Computed properties of Ti2MoZn (Fm-3m)

This crystal was built from Ti2NbZn (I4/mmm; itself a constructed crystal) by replacing Nb by Mo.

Method
Our DFT code relaxed the cell in r2SCAN, with our DFT code's soft PAW datasets, plane waves to 500 eV, Gaussian smearing of 0.1 eV. A copy was also relaxed with PBEsol (our DFT code).

Computing times, on virtual CPUs of a shared AMD EPYC server
Method | k-points | One run
r2SCAN (our DFT code) | 14×14×14 | 54 s on 1 CPU
PBEsol (our DFT code) | 14×14×14 | 32 s on 1 CPU
r2SCAN+SOC (our DFT code) | 14×14×14 | 89 s on 1 CPU
HSE06 (our DFT code) | 11×11×11 | 24 s on 8 CPUs
RPA@r2SCAN (VASP) | n/a | not given
One run is the wall time to compute the 4-atom cell from scratch, at fixed geometry with those k-points, plus any analysis of its bands, orbitals and charges, which differs between methods. The RPA's time for a cell covers about twenty starts of its program, on the primitive cell and several k-meshes, which count as one run.

The cell's proportions changed by 48% as it relaxed. The plasma energy is the unscreened one, from the bands' slopes on the Fermi surface, which was sampled on a fine grid of its own, and not on the k-mesh. It is not the plasmon's energy, which is shifted by transitions between bands. Among metals that have been measured, Drude fits to optical data mostly come within 10% of such values for simple and noble metals. They are up to about 40% lower for transition metals and their compounds, and lower still for strongly correlated ones. The resistivity is only the part that phonons cause in a perfect, ordered crystal, by the Boltzmann equation with harmonic phonons and no thermal expansion. In tests, half of 74 compounds measured 1.1 to 2 times r2SCAN's value, or 1.2 to 2.1 times PBEsol's, in part from their defects. A quarter measured more, carbides often several times as much, and a few about a third less than was computed. With a mean free path under about 3 nm a real metal's resistivity begins to saturate. That is left out, and may be why PBEsol puts titanium's and vanadium's about 25% high. Vanadium's is 60% high in r2SCAN, which makes its coupling too strong.

Properties
Formation energy (eV/atom): r2SCAN gives −0.184, PBEsol gives −0.168
Volume per atom (Å³): r2SCAN gives 15.48, PBEsol gives 15.11
Resistivity from phonons at 300 K (mean over directions), in μΩ cm: r2SCAN gives 36.7, PBEsol gives 41.1
Drude plasma energy (mean over directions), in eV: r2SCAN gives 4.31, PBEsol gives 4.42

It has no band gap in r2SCAN, and the states at the Fermi level are mainly Ti d. It has none in HSE06 either. VdW-DF2 in the program VASP disagrees on the volume per atom, giving 16.60 Å³.

Stability
At 0 K, r2SCAN finds no imaginary vibration in a supercell of 256 atoms. The RPA's numerical error is about 5 meV per atom in a crystal with a clear gap and 15 in one without, or at times three times that, so it doesn't resolve smaller differences. In RPA@r2SCAN (VASP), at the r2SCAN geometry, this crystal's formation energy from the elements is −0.120 eV/atom.

Structure
data_Ti2MoZn
_symmetry_space_group_name_H-M 'Fm-3m'
_symmetry_Int_Tables_number 225
_cell_length_a 6.28
_cell_length_b 6.28
_cell_length_c 6.28
_cell_angle_alpha 90
_cell_angle_beta 90
_cell_angle_gamma 90
loop_
_atom_site_label
_atom_site_fract_x
_atom_site_fract_y
_atom_site_fract_z
Ti1 0.25 0.25 0.25
Zn1 0 0 0.5
Mo1 0 0 0